Relaxed surfaces of Bi3Se2S2 (C2/m)

Miller indices refer to the conventional cell with roughly a = 15.9 Å, b = 4.2 Å, c = 7.4 Å, beta = 116.9°. A slab's termination, or an adsorbate's site, needn't be the most stable one. Unless it was free, the lattice is the bulk crystal's, which may come from another functional.

A (111) slab (24 Bi, 16 S and 16 Se atoms), relaxed in r2SCAN+rVV10:
56
Lattice="8.1557 0 0 -3.6085 15.5351 0 0 0 27.4193" pbc="T T F"
Se -1.142 10.58 7.76
S 3.133 10.546 7.965
Bi 5.092 13.024 8.203
Bi 1.051 13.279 8.158
Se 0.82 3.224 8.427
S 4.579 3.163 8.766
Bi 2.795 5.313 8.847
Bi 6.814 5.021 9.201
S 3.06 14.61 9.199
Se 0.552 7.201 9.256
S 4.907 7.17 9.404
Se -1.027 14.606 9.382
Bi 1.026 10.632 9.586
Bi 5.064 10.481 9.755
Bi 2.67 2.101 10.162
Se 2.609 4.657 11.522
S 6.91 4.886 11.773
Bi 3.097 14.468 11.907
Bi 0.636 6.945 12.012
Bi 4.93 7.034 11.979
Se 1.08 12.31 12.115
Se 2.842 9.026 12.198
S 4.881 12.317 12.216
S 0.65 0.727 12.262
Se 4.511 0.834 12.352
S -1.297 8.759 12.426
Bi -1.112 14.233 12.43
Bi 4.702 3.593 13.572
Bi 3.006 11.378 13.847
Bi 0.664 0.738 14.989
S 0.85 6.212 14.994
Se 3.197 14.137 15.067
S 2.827 2.654 15.204
Se 4.866 5.945 15.221
S -1.098 14.243 15.157
Se 6.628 2.661 15.305
Bi 2.778 7.937 15.44
Bi -1.084 8.026 15.407
Bi 4.611 0.503 15.512
S 0.798 10.085 15.646
Se 5.099 10.314 15.897
Bi 5.038 12.87 17.257
Bi 2.644 4.49 17.664
Bi 6.682 4.339 17.833
Se 0.579 0.365 18.037
S 2.801 7.801 18.016
S 4.648 0.361 18.22
Se -1 7.77 18.163
Bi 0.894 9.95 18.218
Bi 4.913 9.658 18.572
S 3.129 11.808 18.654
Se -1.268 11.747 18.992
Bi 2.616 1.947 19.216
Bi 6.657 1.692 19.261
S 4.575 4.425 19.454
Se 0.695 4.391 19.659
